Relaxed crystal structures

K2Cd3Cl8 (R-3m), relaxed in r2SCAN+rVV10:
{"group": "R-3m", "cell": {"a": 7.749, "c": 21.325}, "sites": [["K", "6c", 0, 0, 0.3414], ["Cd", "9d", 0.5, 0, 0.5], ["Cl", "6c", 0, 0, 0.0969], ["Cl", "18h", 0.1582, 0.8418, 0.2346]]}

K2MoCl4 (I4/mmm), relaxed in r2SCAN+rVV10:
{"group": "I4/mmm", "cell": {"a": 10.093, "c": 7.698}, "sites": [["K", "8h", 0.265, 0.265, 0], ["Mo", "4e", 0, 0, 0.1404], ["Cl", "16n", 0, 0.2348, 0.224]]}

KAgCl3 (C2/m), relaxed in r2SCAN+rVV10:
{"group": "C2/m", "cell": {"a": 12.139, "b": 7.027, "c": 7.15, "beta": 124.57}, "sites": [["K", "4i", 0.2458, 0, 0.7398], ["Ag", "2a", 0, 0, 0], ["Ag", "2d", 0, 0.5, 0.5], ["Cl", "4i", 0.2422, 0, 0.1806], ["Cl", "8j", 0.032, 0.253, 0.2867]]}

K2AgAuCl6 (C2/m), relaxed in r2SCAN+rVV10:
{"group": "C2/m", "cell": {"a": 12.012, "b": 6.761, "c": 7.451, "beta": 118.58}, "sites": [["K", "4i", 0.23, 0, 0.7316], ["Ag", "2a", 0, 0, 0], ["Au", "2d", 0, 0.5, 0.5], ["Cl", "4i", 0.2265, 0, 0.1412], ["Cl", "8j", 0.0472, 0.2578, 0.3228]]}

K2CuAuCl6 (P-1), relaxed in r2SCAN+rVV10:
{"group": "P-1", "cell": {"a": 7.052, "b": 7.189, "c": 9.784, "alpha": 88.12, "beta": 88.67, "gamma": 85.49}, "sites": [["K", "2i", 0.0115, 0.5515, 0.754], ["K", "2i", 0.4848, 0.0529, 0.7502], ["Cu", "1a", 0, 0, 0], ["Cu", "1h", 0.5, 0.5, 0.5], ["Au", "1b", 0, 0, 0.5], ["Au", "1e", 0.5, 0.5, 0], ["Cl", "2i", 0.0561, 0.0008, 0.2612], ["Cl", "2i", 0.1756, 0.2402, 0.9712], ["Cl", "2i", 0.253, 0.3319, 0.5286], ["Cl", "2i", 0.2839, 0.807, 0.5309], ["Cl", "2i", 0.301, 0.7794, 0.9726], ["Cl", "2i", 0.4415, 0.5012, 0.239]]}

KAgPdCl6 (R3), relaxed in r2SCAN+rVV10:
{"group": "R3", "cell": {"a": 6.93, "c": 16.269}, "sites": [["K", "3a", 0, 0, 0.256], ["Pd", "3a", 0, 0, 0.0025], ["Ag", "3a", 0, 0, 0.5], ["Cl", "9b", 0.241, 0.3082, 0.0847], ["Cl", "9b", 0.7788, 0.6892, 0.9192]]}

K2CuAuCl6 (P21/c), relaxed in r2SCAN+rVV10:
{"group": "P2_1/n", "cell": {"a": 6.576, "b": 7.803, "c": 9.741, "beta": 90.37}, "sites": [["K", "4e", 0.9631, 0.6006, 0.2493], ["Au", "2a", 0, 0, 0], ["Cu", "2d", 0, 0, 0.5], ["Cl", "4e", 0.2896, 0.1716, 0.9673], ["Cl", "4e", 0.2263, 0.6501, 0.9702], ["Cl", "4e", 0.0567, 1.0124, 0.2421]]}
